Relaxed structures from a DFT study of these cases:
- bulk wurtzite ZnO; stress-free
- bulk fcc Pt; stress-free
- a shorted capacitor of wurtzite ZnO (0001) between Pt(111) electrodes; 8 cation planes thick, fcc Pt strained to fit the film, abrupt single-domain model

They can include metastable forms, forms that only their symmetry keeps from distorting, and reference structures, such as a clean host or a free molecule. Many lattices were held, and may come from another functional. Learned potentials proposed many of the starting structures, and made any amorphous part.

A periodic stack of film and electrode (24 O, 20 Pt and 24 Zn atoms), relaxed in r2SCAN+rVV10 with its third lattice vector free:
68
Lattice="0 5.5898 0 -4.8409 2.7949 0 0.008 -1.8511 32.3966" pbc="T T T"
Zn -4.707 2.779 0.078
Zn -3.091 5.573 0.088
O -1.482 2.779 1.756
O -4.709 2.779 2.02
O -3.096 5.574 2.027
Zn -1.481 0.973 2.567
Zn -3.047 3.681 2.568
Zn -4.76 6.478 2.568
O -1.474 0.943 4.531
O -3.072 3.708 4.532
O -4.719 6.504 4.532
Zn -4.703 2.788 5.147
Zn -3.088 5.582 5.145
Zn -1.476 2.787 5.214
O -4.687 2.785 7.119
O -3.072 5.578 7.117
O -1.461 2.784 7.166
Zn -1.46 0.909 7.774
Zn -3.084 3.722 7.775
Zn -4.676 6.516 7.768
O -1.448 0.918 9.74
O -3.065 3.719 9.74
O -4.672 6.513 9.732
Zn -4.676 2.782 10.38
Zn -1.445 2.787 10.366
Zn -3.064 5.582 10.381
O -4.666 2.78 12.344
O -1.432 2.79 12.334
O -3.057 5.585 12.345
Zn -1.437 0.926 12.97
Zn -3.048 3.717 12.966
Zn -4.666 6.513 13.002
O -1.439 0.916 14.933
O -3.052 3.709 14.929
O -4.667 6.505 14.973
Zn -4.664 2.798 15.585
Zn -1.456 2.77 15.588
Zn -3.037 5.562 15.584
O -4.66 2.796 17.548
O -1.458 2.757 17.55
O -3.026 5.549 17.546
Zn -4.66 6.496 18.098
Zn -1.434 0.905 18.329
Zn -3.048 3.7 18.34
Pt -2.267 2.28 20.563
Pt -4.674 3.7 20.564
Pt -2.241 5.08 20.562
Pt -4.675 6.48 20.638
Pt -1.461 0.887 22.868
Pt -3.871 2.29 22.892
Pt -1.471 3.688 22.888
Pt -3.883 5.071 22.894
Pt -0.66 -0.513 25.14
Pt -3.084 0.896 25.141
Pt -0.656 2.288 25.14
Pt -3.081 3.688 25.145
Pt -2.251 2.342 27.36
Pt -4.659 3.658 27.371
Pt -2.31 5.09 27.359
Pt -4.688 6.487 27.419
Pt -1.477 0.917 29.458
Pt -3.783 2.268 29.709
Pt -1.463 3.836 29.703
Pt -4.015 5.07 29.714
O -3.192 1.924 31.766
O -1.474 4.526 31.766
O -4.588 4.713 31.772
Zn -1.473 0.925 32.112
